Relaxed crystal structures

Li5NCl2 (R-3m), relaxed in r2SCAN+rVV10:
{"group": "R-3m", "cell": {"a": 3.609, "c": 28.399}, "sites": [["Li", "3a", 0, 0, 0], ["Li", "6c", 0, 0, 0.1746], ["Li", "6c", 0, 0, 0.4331], ["N", "3b", 0, 0, 0.5], ["Cl", "6c", 0, 0, 0.2817]]}

NaLi(N3)2 (C2/m), relaxed in r2SCAN+rVV10:
{"group": "C2/m", "cell": {"a": 5.708, "b": 3.441, "c": 9.966, "beta": 103.71}, "sites": [["Li", "2a", 0, 0, 0], ["Na", "2c", 0, 0, 0.5], ["N", "4i", 0.8742, 0.5, 0.1231], ["N", "4i", 0.9891, 0.5, 0.2375], ["N", "4i", 0.1055, 0.5, 0.3513]]}

LiCl3 (C2/m), relaxed in r2SCAN+rVV10:
{"group": "C2/m", "cell": {"a": 6.685, "b": 3.694, "c": 7.016, "beta": 97.76}, "sites": [["Li", "2a", 0, 0, 0], ["Cl", "2d", 0, 0.5, 0.5], ["Cl", "4i", 0.1424, 0.5, 0.8148]]}

LiCl3 (C2/m), relaxed in r2SCAN+rVV10:
{"group": "C2/m", "cell": {"a": 6.275, "b": 3.943, "c": 7.67, "beta": 116.05}, "sites": [["Li", "2a", 0, 0, 0], ["Cl", "2d", 0, 0.5, 0.5], ["Cl", "4i", 0.0518, 0.5, 0.8142]]}

LiBrCl2 (C2/m), relaxed in r2SCAN+rVV10:
{"group": "C2/m", "cell": {"a": 6.439, "b": 3.939, "c": 7.954, "beta": 116.11}, "sites": [["Li", "2a", 0, 0, 0], ["Br", "2d", 0, 0.5, 0.5], ["Cl", "4i", 0.0616, 0.5, 0.8203]]}

NaLi(N3)2 (C2/m), relaxed in r2SCAN+rVV10:
{"group": "C2/m", "cell": {"a": 10.154, "b": 3.411, "c": 5.852, "beta": 108.48}, "sites": [["Li", "2a", 0, 0, 0], ["Na", "2d", 0, 0.5, 0.5], ["N", "4i", 0.1295, 0.5, 0.2258], ["N", "4i", 0.2454, 0.5, 0.2279], ["N", "4i", 0.361, 0.5, 0.2295]]}

NaLi(N3)2 (P-1), relaxed in r2SCAN+rVV10:
{"group": "P-1", "cell": {"a": 3.328, "b": 5.983, "c": 4.944, "alpha": 83.28, "beta": 101.87, "gamma": 88.53}, "sites": [["Li", "1a", 0, 0, 0], ["Na", "1e", 0.5, 0.5, 0], ["N", "2i", 0.0808, 0.2847, 0.2809], ["N", "2i", 0.2568, 0.2299, 0.5107], ["N", "2i", 0.43, 0.1747, 0.7417]]}

Li3(N3)2Cl (C2/m), relaxed in r2SCAN+rVV10:
{"group": "C2/m", "cell": {"a": 5.704, "b": 3.382, "c": 13.058, "beta": 109.94}, "sites": [["Li", "2a", 0, 0, 0], ["Li", "4i", 0.0668, 0, 0.3763], ["Cl", "2d", 0, 0.5, 0.5], ["N", "4i", 0.9008, 0.5, 0.0973], ["N", "4i", 0.0351, 0.5, 0.1882], ["N", "4i", 0.1691, 0.5, 0.2792]]}
